Relaxed surfaces of Nb2H3 (Fdd2)

Miller indices refer to the conventional cell with roughly a = 7.8 Å, b = 6.8 Å, c = 6.8 Å. A slab's termination, or an adsorbate's site, needn't be the most stable one. Unless it was free, the lattice is the bulk crystal's, which may come from another functional.

A (101) slab (30 H and 20 Nb atoms), relaxed in r2SCAN with the first 16 atoms held:
50
Lattice="5.0576 0 0 0 6.8668 0 0 0 26.268" pbc="T T F"
H 1.983 1.708 11.292
H 4.512 3.442 11.292
H 3.153 5.159 12.447
H 0.624 6.858 12.447
H 4.491 1.717 12.483
H 1.962 3.433 12.483
Nb 3.832 0.011 13.097
Nb 1.303 5.139 13.097
Nb 1.357 1.728 13.15
Nb 3.886 3.423 13.15
H 2.015 0.008 13.821
H 4.544 5.142 13.821
H 4.523 0 15.012
H 0.656 1.725 14.976
H 3.185 3.425 14.976
H 1.994 5.15 15.012
H 4.441 1.81 7.215
H 1.912 3.34 7.215
H 3.033 5.257 7.231
H 0.504 6.76 7.231
Nb 1.15 1.758 8.14
Nb 3.679 3.392 8.14
Nb 3.863 0.032 8.188
Nb 1.334 5.118 8.188
H 1.965 0.063 8.66
H 4.494 5.087 8.66
H 0.583 1.734 9.927
H 3.112 3.416 9.927
H 1.919 5.157 9.998
H 4.447 6.86 9.998
Nb 1.317 0.002 10.602
Nb 3.781 1.708 10.563
Nb 1.252 3.442 10.563
Nb 3.845 5.148 10.602
Nb 3.899 1.711 15.691
Nb 1.37 3.44 15.691
Nb 3.881 5.159 15.69
Nb 1.352 6.858 15.69
H 2.067 1.714 16.361
H 4.596 3.436 16.361
H 0.625 0.023 17.548
H 3.153 5.127 17.548
Nb 3.804 0.047 18.013
Nb 1.275 5.103 18.013
Nb 1.333 1.767 18.089
Nb 3.862 3.383 18.089
H 2.106 0.017 18.996
H 4.599 1.715 18.996
H 2.07 3.435 18.996
H 4.635 5.133 18.996

A (101) slab (30 H and 20 Nb atoms), relaxed in r2SCAN with the first 16 atoms held:
50
Lattice="5.0576 0 0 0 6.8668 0 0 0 27.4231" pbc="T T F"
Nb 3.832 0.011 11.723
Nb 1.303 5.139 11.723
Nb 1.357 1.728 11.777
Nb 3.886 3.423 11.777
H 2.015 0.008 12.447
H 4.544 5.142 12.447
H 4.523 0 13.638
H 0.656 1.725 13.602
H 3.185 3.425 13.602
H 1.994 5.15 13.638
Nb 3.864 1.706 14.252
Nb 1.335 3.444 14.252
Nb 3.918 5.161 14.305
Nb 1.389 6.856 14.305
H 2.047 1.708 14.976
H 4.576 3.442 14.976
H 0.095 4.429 8.02
H 0.543 1.799 8.437
H 3.05 3.297 8.398
H 2.083 5.312 8.373
H 4.453 6.808 8.458
Nb 3.818 5.132 9.248
Nb 1.305 3.533 9.257
Nb 1.241 6.855 9.323
Nb 3.866 1.649 9.376
H 1.971 1.719 9.839
H 4.511 3.451 9.905
H 3.167 5.166 11.05
H 1.957 3.433 11.102
H 0.631 6.853 11.094
H 4.499 1.719 11.167
H 4.53 1.725 16.147
H 3.209 5.191 16.102
H 0.681 6.823 16.095
H 2.006 3.412 16.158
Nb 3.937 0.021 16.844
Nb 3.895 3.421 16.849
Nb 1.386 5.137 16.803
Nb 1.349 1.714 16.856
H 2.105 0 17.484
H 4.627 5.146 17.499
H 3.142 3.348 18.727
Nb 1.259 3.416 19.142
Nb 3.975 1.624 19.195
Nb 3.762 5.14 19.191
Nb 1.321 6.842 19.191
H 0.806 1.697 20.051
H 4.648 3.585 20.13
H 2.031 5.121 20.131
H 4.588 6.744 20.086
